Relaxed structures: amorphous Al53La38Zr9 oxide

A learned potential made each cell by melting and quenching, and DFT then relaxed it at 0 K.

A cell of the glass, with its volume free (Al21La15O62Zr4), relaxed in r2SCAN+rVV10:
102
Lattice="11.1871 0 0 0 11.1871 0 0 0 11.1871" pbc="T T T"
O 7.53 4.142 0.034
O 1.677 7.368 0.031
O 9.924 6.34 0.205
O 7.611 0.088 0.304
Zr 5.517 4.141 0.337
La 11.134 4.297 0.301
Al 2.768 6.027 0.345
O 5.394 9.44 0.402
O 1.473 2.322 0.496
O 4.447 2.363 0.507
La 10.811 8.743 0.495
O 10.657 0.02 0.753
Al 1.188 0.509 0.839
O 7.192 6.877 1.144
O 9.692 2.359 1.189
Al 8.311 3.439 1.433
O 1.971 10.099 1.371
Al 8.821 6.431 1.595
La 5.951 0.391 1.707
O 3.768 7.547 1.66
O 2.178 5.238 1.81
Zr 5.836 8.118 1.883
O 4.768 4.58 2.119
O 7.033 2.592 2.235
O 9.112 4.811 2.268
Al 10.159 0.91 2.407
La 2.81 3.005 2.372
O 9.548 7.796 2.406
O 0.793 1.079 2.681
O 7.15 9.407 2.795
Zr 2.807 9.148 2.956
O 4.638 9.768 3.118
Zr 3.705 6.031 3.161
Al 8.816 9.101 3.291
O 9.795 10.535 3.262
O 9.294 1.849 3.749
O 5.503 6.912 3.742
Al 7.559 2.17 3.882
O 3.152 1.437 3.984
O 2.566 7.477 4.098
Al 1.602 0.653 4.225
O 6.335 0.97 4.203
O 1.015 3.909 4.265
La 9.999 4.164 4.424
O 1.813 10.105 4.435
O 3.608 4.484 4.459
O 7.63 3.564 4.935
O 8.637 8.739 4.999
La 6.11 9.837 5.178
Al 2.181 4.486 5.449
Al 5.797 6.538 5.468
O 0.627 1.184 5.595
La 4.6 2.256 5.586
O 10.208 6.187 5.745
O 7.521 6.257 5.747
La 9.992 10.754 5.835
Al 8.903 7.339 6.046
O 4.495 11.117 6.149
O 4.965 7.819 6.319
Al 7.165 4.425 6.4
O 5.474 5.015 6.406
O 1.757 5.892 6.406
La 2.169 8.4 6.375
O 2.528 3.173 6.598
O 7.703 10.933 6.576
Al 0.969 2.396 6.796
O 11.153 8.964 6.751
O 11.04 3.845 6.922
Al 0.127 5.663 6.986
O 6.525 2.629 7.089
Al 7.679 1.273 7.349
O 9.303 1.847 7.382
O 8.38 4.566 7.693
O 8.938 7.955 7.691
Al 3.991 11.003 7.792
O 2.332 10.416 7.868
Al 9.672 3.427 8.015
O 4.27 1.475 8.346
O 1.027 1.73 8.392
La 4.735 6.2 8.464
Al 10.293 8.927 8.451
O 11.06 6.158 8.618
O 10.48 10.764 8.565
Al 5.785 2.299 8.7
O 2.777 7.408 8.683
Al 1.009 11.181 8.741
O 4.795 9.918 8.868
O 7.078 1.125 9.029
O 6.491 7.28 9.31
O 5.196 3.76 9.412
O 0.556 8.589 9.443
La 8.532 6.313 9.457
Al 1.257 6.876 9.486
La 2.756 2.718 9.73
O 10.014 3.399 9.714
La 6.916 9.606 9.716
O 9.187 8.84 10.047
O 1.855 5.065 10.189
O 1.797 0.108 10.334
La 9.296 1.082 10.282
La 3.135 9.247 10.381
O 4.379 5.741 10.887

A cell of the glass, with its volume free (Al21La15O60Zr3), relaxed in r2SCAN+rVV10:
99
Lattice="11.047 0 0 0 11.047 0 0 0 11.047" pbc="T T T"
O 9.745 2.927 0.076
O 0.194 6.983 0.122
La 9.24 5.308 0.304
Al 4.401 9.376 0.328
O 5.012 5.071 0.439
O 1.852 0.289 0.45
O 5.85 8.38 0.606
O 9.769 0.005 0.68
La 0.82 2.473 0.814
Al 3.315 4.702 0.785
O 3.237 2.969 1.312
O 7.538 3.864 1.276
O 5.805 1.745 1.622
O 3.296 9.32 1.742
Al 6.149 4.789 1.765
O 0.521 9.348 1.842
Al 9.912 9.928 1.975
Al 1.925 10.435 1.968
La 8.306 1.873 2.056
O 2.802 5.668 2.155
O 7.153 6.187 2.17
O 8.499 8.924 2.231
O 10.227 5.332 2.42
Al 4.49 2.45 2.503
La 0.826 6.997 2.523
Zr 6.688 8.086 2.57
O 10.619 2.465 2.843
O 5.125 4.065 3.047
O 1.706 0.634 3.171
O 5.403 9.672 3.199
Al 3.898 8.642 3.308
O 9.916 10.932 3.428
O 4.789 7.143 3.544
Al 0.075 1.074 3.741
O 4.245 1.23 3.798
Zr 3.486 5.154 4.015
O 7.059 0.99 4.11
La 8.776 5.771 4.074
Al 5.556 0.08 4.199
O 2.419 8.665 4.172
O 10.368 7.472 4.268
O 2.679 3.252 4.423
O 7.384 7.66 4.464
Al 2.592 1.421 4.634
O 1.606 5.802 4.559
La 9.107 9.272 4.995
O 8.57 3.297 5.122
La 0.381 3.919 5.217
O 0.671 1.583 5.287
Al 7.862 1.701 5.491
O 5.492 10.254 5.769
O 3.958 5.772 5.891
O 2.794 0.323 5.955
La 1.519 7.765 6.071
O 8.8 0.376 6.174
La 5.835 7.399 6.215
O 9.67 5.603 6.418
O 10.799 9.121 6.601
Al 3.984 10.453 6.75
O 6.906 2.182 6.94
O 7.887 8.604 7.012
Zr 8.487 4.109 7.088
O 6.95 5.475 7.113
O 3.682 8.73 7.185
O 10.32 3.064 7.331
O 1.657 4.435 7.296
Al 3.353 4.888 7.316
La 0.006 0.45 7.447
O 4.381 3.547 7.672
La 7.153 10.634 7.749
O 4.779 0.545 7.893
Al 5.419 2.208 7.887
La 9.601 7.528 8.201
Al 0.47 3.739 8.442
O 3.833 6.091 8.514
O 1.199 7.336 8.639
O 1.849 10.672 8.608
Al 3.905 7.837 8.724
O 5.692 7.905 8.806
O 9.131 0.941 8.925
O 8.028 3.778 9.099
O 1.042 2.355 9.348
La 5.932 5.074 9.293
O 10.732 5.089 9.286
O 10.098 9.6 9.297
La 3.056 1.191 9.592
O 5.516 2.377 9.669
Al 8.646 2.337 9.892
Al 1.037 6.075 9.897
O 7.568 9.706 9.889
O 7.856 6.775 10.031
Al 6.802 8.177 10.148
O 3.387 8.565 10.204
Al 8.982 10.712 10.202
La 1.057 9.22 10.289
O 2.079 4.852 10.618
O 7.645 1.179 10.847
O 4.822 10.965 10.823
Al 5.907 1.279 11.006

A cell of the glass, with its volume free (Al21La15O62Zr4), relaxed in r2SCAN+rVV10:
102
Lattice="11.1053 0 0 0 11.1053 0 0 0 11.1053" pbc="T T T"
O 10.725 2.904 0.026
O 3.873 3.356 0.108
O 4.213 6.239 0.058
Al 10.84 4.657 0.161
O 6.127 1.873 0.286
O 2.153 8.483 0.345
Al 4.981 4.73 0.553
La 8.817 7.649 0.611
Al 4.438 1.57 0.714
La 4.485 8.893 0.663
O 1.554 0.846 0.955
La 7.365 10.887 1.187
O 9.373 9.735 1.286
O 8.386 3.182 1.452
O 6.694 8.529 1.521
La 0.472 9.781 1.528
O 4.844 11.07 1.68
La 2.064 6.508 1.846
O 11.034 7.5 1.832
O 10.739 4.737 1.972
La 0.858 2.59 2.27
Al 8.996 4.596 2.289
O 5.2 4.688 2.276
O 8.301 6.205 2.313
O 3.843 2.15 2.372
O 3.903 7.715 2.86
Al 4.135 0.572 3.176
O 7.985 0.689 3.224
Al 4.005 3.737 3.177
O 10.92 0.664 3.343
O 2.361 4.298 3.254
La 6.255 7.094 3.298
O 2.635 10.961 3.576
La 6.957 2.675 3.873
O 8.813 4.24 3.989
La 10.242 7.066 4.073
Al 9.366 0.564 4.247
O 0.489 9.237 4.189
Al 1.079 10.905 4.203
O 1.523 6.461 4.326
O 5.335 0.729 4.41
O 4.779 3.376 4.645
O 0.442 3.167 4.665
O 6.492 9.17 4.711
Al 1.369 4.735 4.797
O 7.986 7.047 5.133
Al 9.896 3.631 5.24
O 9.12 1.98 5.268
La 3.315 7.753 5.273
O 5.296 6.323 5.378
O 9.468 10.365 5.418
Al 5.665 10.519 5.468
O 10.659 5.333 5.607
O 0.954 0.09 5.918
Al 11.077 9.471 5.948
O 7.027 3.72 6.138
Zr 8.022 8.925 6.09
O 4.139 9.958 6.247
O 2.227 4.386 6.336
Zr 6.95 5.742 6.43
O 10 8.141 6.363
O 1.585 9.011 6.696
Al 2.551 10.682 6.749
O 6.838 10.896 6.765
O 3.133 1.333 6.864
La 4.535 3.27 6.852
La 0.834 2.151 7.091
O 10.026 3.548 7.117
Al 10.216 5.35 7.369
La 8.228 1.827 7.498
O 6.888 8.119 7.538
O 3.157 6.895 7.616
Al 2.154 5.472 7.699
O 8.563 5.65 7.945
O 5.749 5.314 7.95
O 10.245 0.729 8.233
O 0.551 5.866 8.239
O 5.9 2.081 8.531
O 2.437 10.577 8.549
La 4.99 10.843 8.611
O 3.276 4.759 8.883
La 1.691 8.392 9.057
Zr 4.694 6.493 9.159
Al 7.339 8.568 9.182
O 1.749 2.55 9.324
O 8.964 9.227 9.323
O 4.186 8.426 9.403
O 8.154 3.28 9.639
Al 7.914 5.284 9.629
Al 9.794 10.766 9.602
O 7.102 6.957 9.931
Al 6.429 2.87 10.003
Zr 1.759 0.697 10.113
O 6.407 9.81 10.051
Al 2.53 3.873 10.184
O 0.297 10.282 10.209
O 3.749 0.618 10.482
O 6.247 4.59 10.45
O 8.842 0.807 10.6
O 9.424 5.476 10.637
Al 9.034 2.503 11.035
O 1.459 4.928 11.085

A cell of the glass, with its volume free (Al21La15O60Zr3), relaxed in r2SCAN+rVV10:
99
Lattice="11.1453 0 0 0 11.1453 0 0 0 11.1453" pbc="T T T"
O 3.259 2.906 0.008
Al 7.545 7.64 0.157
O 9.259 7.905 0.206
La 11.045 6.066 0.344
Al 10.355 9.304 0.267
O 1.56 0.213 0.389
O 7.916 2.048 0.479
O 5.321 4.546 0.862
O 10.031 10.815 1.106
O 5.115 0.055 1.264
Al 0.204 1.049 1.307
O 9.571 4.45 1.335
O 0.388 8.482 1.359
Al 2.481 3.395 1.521
O 1.673 4.972 1.59
Al 8.809 2.928 1.68
O 6.757 7.242 1.711
La 5.777 2.263 1.924
La 2.899 10.357 1.853
O 1.328 2.263 2.247
La 4.327 6.015 2.355
La 6.417 9.539 2.441
O 9.981 1.904 2.525
O 3.703 3.551 2.786
O 10.322 6.426 2.799
Al 10.587 8.13 2.849
O 4.266 8.584 2.849
O 7.612 3.41 2.863
La 7.931 5.77 3.072
O 9.018 9.025 3.07
Zr 9.408 11.094 3.101
O 7.509 0.4 3.2
O 0.663 11.082 3.193
La 0.009 4.243 3.285
O 3.121 1.048 3.893
Al 1.398 1.348 4.025
O 5.743 5.591 4.028
O 5.512 2.24 4.321
Al 3.84 2.59 4.277
O 0.051 8.538 4.419
Al 3.682 8.412 4.487
O 3.142 6.756 4.688
O 0.563 2.66 4.95
O 2.359 9.443 4.932
O 8.883 4.673 4.981
Al 0.684 10.137 4.989
O 10.029 10.801 4.996
La 7.538 2.648 5.177
O 3.105 3.528 5.548
O 0.428 5.18 5.505
O 7.395 8.629 5.51
O 4.804 8.961 5.667
Zr 9.302 8.973 5.71
O 1.248 0.52 5.777
La 4.629 5.435 6.063
Al 9.918 5.466 6.109
Al 1.534 3.947 6.235
O 9.874 7.171 6.255
La 1.324 7.344 6.277
O 9.29 1.796 6.444
Al 11.073 1.574 6.486
Al 6.13 8.528 6.714
O 0.277 9.376 6.83
O 6.12 3.757 6.931
La 3.466 10.651 6.861
O 2.242 5.253 7.36
O 5.973 6.869 7.401
O 0.625 2.977 7.465
O 8.959 10.084 7.452
O 6.896 1.23 7.619
Al 8.636 0.732 7.753
O 9.763 5.05 7.783
Al 5.576 2.376 7.937
O 2.997 8.257 8.044
O 10.773 0.74 8.124
O 4.101 1.459 8.066
O 5.715 9.53 8.164
Al 10.617 10.155 8.188
Al 10.655 3.81 8.619
La 7.503 4.824 8.668
O 2.143 10.712 8.732
Al 2.08 5.454 9.107
O 9.171 3.133 9.277
O 8.493 0.425 9.537
O 5.739 3.191 9.527
La 5.001 7.631 9.506
La 1.729 1.603 9.613
Zr 1.941 8.916 9.635
O 0.799 4.344 9.707
O 3.749 5.369 9.707
O 1.28 6.927 9.679
O 10.981 9.451 9.764
La 6.259 11.077 9.886
O 7.046 6.479 10.103
Al 9.172 1.777 10.397
Al 4.541 4.019 10.539
O 3.396 8.841 10.947
O 10.808 1.932 11
O 6.657 9.14 11.012

A cell of the glass, with its volume free (Al21La15O62Zr4), relaxed in r2SCAN+rVV10:
102
Lattice="11.0569 0 0 0 11.0569 0 0 0 11.0569" pbc="T T T"
Al 1.028 2.128 0.174
O 2.692 2.736 0.417
O 3.03 6.676 0.377
O 7.989 9.869 0.423
Al 10.64 4.638 0.495
O 2.319 9.232 0.73
Al 0.59 9.88 0.731
O 1.215 0.508 0.923
O 0.12 7.926 0.939
O 6.849 1.661 0.961
O 10.668 2.889 0.974
O 5.311 8.007 1.13
Al 1.787 7.569 1.213
O 4.871 4.397 1.284
La 8.959 0.93 1.383
La 7.281 4.914 1.375
O 8.056 7.304 1.436
O 5.386 10.722 1.45
Al 3.647 3.205 1.847
Zr 6.913 9.093 1.925
O 10.47 5.423 2.053
O 10.567 10.019 2.171
Al 6.041 1.084 2.493
O 4.374 1.788 2.483
La 3.098 10.845 2.504
La 4.211 6.362 2.581
O 8.125 3.545 2.892
O 2.701 4.19 2.925
O 2.098 7.516 2.923
O 7.446 10.95 2.898
La 10.052 7.59 3.079
La 10.61 3.618 3.485
O 9.831 1.238 3.567
O 6.402 5.865 3.589
Al 10.936 10.917 3.629
O 7.898 8.406 3.783
O 1.405 0.594 3.855
O 5.182 8.3 4.067
O 6.314 1.707 4.278
Al 6.66 7.402 4.486
O 4.025 0.056 4.675
Al 2.666 4.286 4.663
O 0.412 6.561 4.727
Al 2.039 7.356 4.741
La 7.006 3.927 4.904
O 3.226 5.969 4.918
O 10.352 9.808 4.867
La 8.262 0.326 5.138
O 2.631 9.009 5.095
O 1.141 3.623 5.201
Al 4.455 9.434 5.237
O 9.275 4.375 5.299
O 3.867 3.241 5.429
Al 5.319 0.868 5.466
O 6.135 10.36 5.809
La 1.748 1.419 5.988
O 6.85 6.914 6.168
Al 0.223 6.486 6.475
Al 10.107 9.204 6.491
O 9.755 7.453 6.561
O 10.514 1.679 6.732
O 7.825 2.467 6.708
O 1.774 7.362 6.725
O 4.334 8.738 6.895
Zr 9.789 3.545 7.005
Al 2.469 9.12 7.029
O 5.304 1.566 7.076
Al 4.218 2.968 7.098
O 8.778 10.152 7.133
La 4.286 6.399 7.19
Al 8.222 6.828 7.273
O 2.728 10.885 7.256
O 0.162 5.049 7.513
O 0.446 9.54 7.494
O 5.301 4.124 7.804
O 8.461 5.194 7.836
O 2.868 2.572 8.07
La 6.401 9.517 8.081
Zr 6.711 2.415 8.57
O 2.781 5.541 8.64
O 7.928 7.86 8.638
La 9.891 0.582 8.745
O 9.006 2.908 8.955
Al 1.068 5.584 8.999
O 2.544 8.906 9.006
Al 0.804 8.75 9.05
O 0.218 7.136 9.208
O 5.126 7.331 9.201
La 3.007 0.62 9.347
O 7.301 0.607 9.375
Al 8.388 4.501 9.427
O 0.708 1.527 9.61
O 5.073 1.834 9.883
O 6.808 4.029 9.975
La 4.031 4.228 10.048
O 5.021 10.166 9.98
O 10.903 9.789 10.154
O 0.866 4.623 10.418
Zr 4.11 8.299 10.516
La 9.181 7.859 10.574
Al 5.993 0.497 10.815
O 9.17 5.261 10.753

A cell of the glass, with its volume free (Al21La15O60Zr3), relaxed in r2SCAN+rVV10:
99
Lattice="11.0776 0 0 0 11.0776 0 0 0 11.0776" pbc="T T T"
Al 9.506 0.168 0.032
O 6.433 8.419 0.012
O 5.195 1.429 0.195
O 2.354 7.56 0.27
O 7.921 0.75 0.485
O 8.897 3.671 0.526
Al 2.308 9.282 0.598
O 9.725 9.593 0.621
La 3.679 5.766 0.696
O 3.985 9.873 0.681
O 10.483 1.441 0.753
La 6.748 3.341 1.248
O 0.705 3.503 1.256
Al 5.415 8.948 1.305
Al 9.298 6.307 1.655
Al 10.006 3.06 1.816
O 7.562 6.691 1.843
O 1.268 9.773 1.923
O 3.404 3.607 2.036
O 4.747 7.478 2.035
Al 10.697 9.111 1.992
O 2.156 1.163 2.299
O 10.524 7.404 2.301
O 6.239 10.042 2.363
La 4.36 0.473 2.481
Al 1.717 2.851 2.568
O 9.792 4.87 2.589
O 8.665 2.672 2.939
O 6.195 1.786 2.992
O 5.592 4.954 2.962
Al 0.833 0.239 3.116
La 8.044 0.186 3.072
Al 6.629 6.371 3.335
O 10.353 10.242 3.305
O 0.073 1.991 3.398
Al 4.266 7.733 3.717
Zr 3.94 4.21 3.901
O 3.787 9.387 3.92
O 1.877 3.934 3.984
Al 8.637 4.211 3.987
La 0.414 5.782 3.969
O 3.196 6.303 4.174
O 7.967 5.825 4.342
O 5.826 7.435 4.508
O 1.42 0.041 4.82
Al 6.202 1.988 4.788
O 4.444 2.428 4.787
O 7.38 3.326 4.948
O 10.057 4.17 5.078
O 6.617 0.286 5.157
Zr 10.458 2.249 5.432
O 9.525 0.463 5.474
O 10.471 7.233 5.487
La 10.891 9.564 5.828
Al 3.116 6.108 5.989
La 4.654 9.737 6.011
O 3.938 4.527 6.226
Al 1.918 0.765 6.324
O 1.094 2.316 6.466
La 7.913 7.043 6.487
Al 4.309 2.54 6.639
O 1.467 5.714 6.562
O 3.498 7.676 6.553
O 3.611 0.852 6.695
Al 7.507 3.387 6.687
O 6.072 2.34 6.797
Al 0.054 6.662 7.012
O 8.974 2.541 7.137
O 6.536 8.957 7.089
La 7.941 0.169 7.218
O 9.14 9.193 7.28
O 7.241 4.927 7.435
O 1.132 10.843 7.523
O 0.563 8.066 7.909
O 9.856 6.074 7.994
La 1.722 3.873 8.247
O 3.83 2.822 8.349
O 4.18 9.65 8.515
La 5.316 4.722 8.807
La 2.7 7.835 8.86
Zr 6 8.747 9.036
O 4.901 7.08 9.077
O 7.607 7.36 9.146
O 6.488 10.935 9.215
Al 0.731 11.074 9.205
La 8.926 4.346 9.417
La 9.791 8.274 9.423
O 10.061 11.009 9.445
La 3.817 0.611 9.536
O 11.058 3.588 9.648
O 3.009 5.256 9.603
O 6.95 2.802 9.721
O 1.53 1.494 9.832
O 1.694 9.905 10.117
Al 6.712 1.163 10.366
Al 0.493 2.473 10.884
O 6.147 5.388 10.95
O 9.094 6.461 10.983
Al 7.258 6.826 11.026
